Relaxed point defects in Ni3Si2 (P21/m)

Each is one defect in a periodic cell, named by the atoms that it adds and removes. Nearby atoms may have rearranged, and its site needn't be the most stable one. Unless it was free, the lattice is the bulk crystal's, which may come from another functional.

One Ni vacancy (Ni47Si32), relaxed in r2SCAN:
79
Lattice="-9.8905 0 -0.0692 -4.2999 7.1461 -6.3826 -8.5999 0 -12.7651" pbc="T T T"
Si -16.795 6.247 -18.274
Si -21.718 6.26 -18.287
Si -19.096 6.239 -16.489
Si -14.149 6.248 -16.461
Si -17.244 4.465 -15.526
Si -12.292 4.471 -15.49
Ni -15.747 2.677 -14.895
Ni -10.8 2.68 -14.868
Ni -15.756 6.238 -14.907
Ni -10.809 6.27 -14.846
Ni -18.224 2.672 -14.333
Ni -13.284 2.68 -14.312
Ni -13.289 6.245 -14.291
Ni -18.249 6.268 -14.322
Si -14.612 4.459 -13.712
Si -9.658 4.457 -13.679
Ni -16.87 0.893 -13.225
Ni -11.941 0.893 -13.197
Ni -16.878 4.465 -13.231
Ni -11.935 4.473 -13.197
Ni -15.151 2.679 -12.396
Ni -10.223 2.68 -12.369
Ni -10.204 6.23 -12.368
Ni -15.134 6.264 -12.416
Si -12.473 6.334 -12.004
Si -17.418 2.673 -11.905
Si -12.495 2.685 -11.891
Si -17.424 6.258 -11.94
Ni -13.81 0.893 -11.286
Ni -13.791 4.488 -11.3
Ni -8.847 4.453 -11.258
Ni -8.861 0.893 -11.247
Ni -16.307 0.893 -10.689
Ni -11.345 0.893 -10.696
Ni -16.277 4.483 -10.74
Ni -11.341 4.465 -10.707
Si -14.796 2.694 -10.106
Si -9.849 2.684 -10.078
Si -14.785 6.258 -10.109
Si -9.858 6.259 -10.087
Si -12.95 0.893 -9.134
Si -12.944 4.468 -9.144
Si -7.992 4.461 -9.108
Si -8.009 0.893 -9.012
Ni -11.457 2.694 -8.525
Ni -6.509 2.663 -8.463
Ni -11.447 6.256 -8.512
Ni -6.5 6.253 -8.485
Ni -13.949 2.665 -7.94
Ni -8.989 2.688 -7.909
Ni -13.924 6.261 -7.95
Ni -8.984 6.253 -7.929
Si -10.281 0.893 -7.359
Si -5.505 0.893 -7.274
Si -10.312 4.474 -7.33
Si -5.358 4.475 -7.297
Ni -12.547 0.893 -6.863
Ni -12.578 4.468 -6.849
Ni -7.635 4.459 -6.814
Ni -10.834 2.669 -6.034
Ni -5.904 2.702 -5.985
Ni -10.851 6.254 -6.013
Ni -5.923 6.253 -5.987
Si -8.173 2.599 -5.621
Si -13.124 2.675 -5.558
Ni -9.521 0.893 -4.907
Ni -4.568 0.893 -4.907
Ni -9.491 4.445 -4.918
Ni -4.547 4.48 -4.875
Ni -11.992 0.893 -4.361
Ni -7.061 0.893 -4.413
Ni -11.977 4.45 -4.357
Ni -7.041 4.468 -4.325
Si -10.485 2.675 -3.726
Si -5.558 2.674 -3.705
Si -8.619 0.893 -2.778
Si -3.705 0.893 -2.735
Si -6 0.893 -0.944
Si -1.063 0.893 -0.902
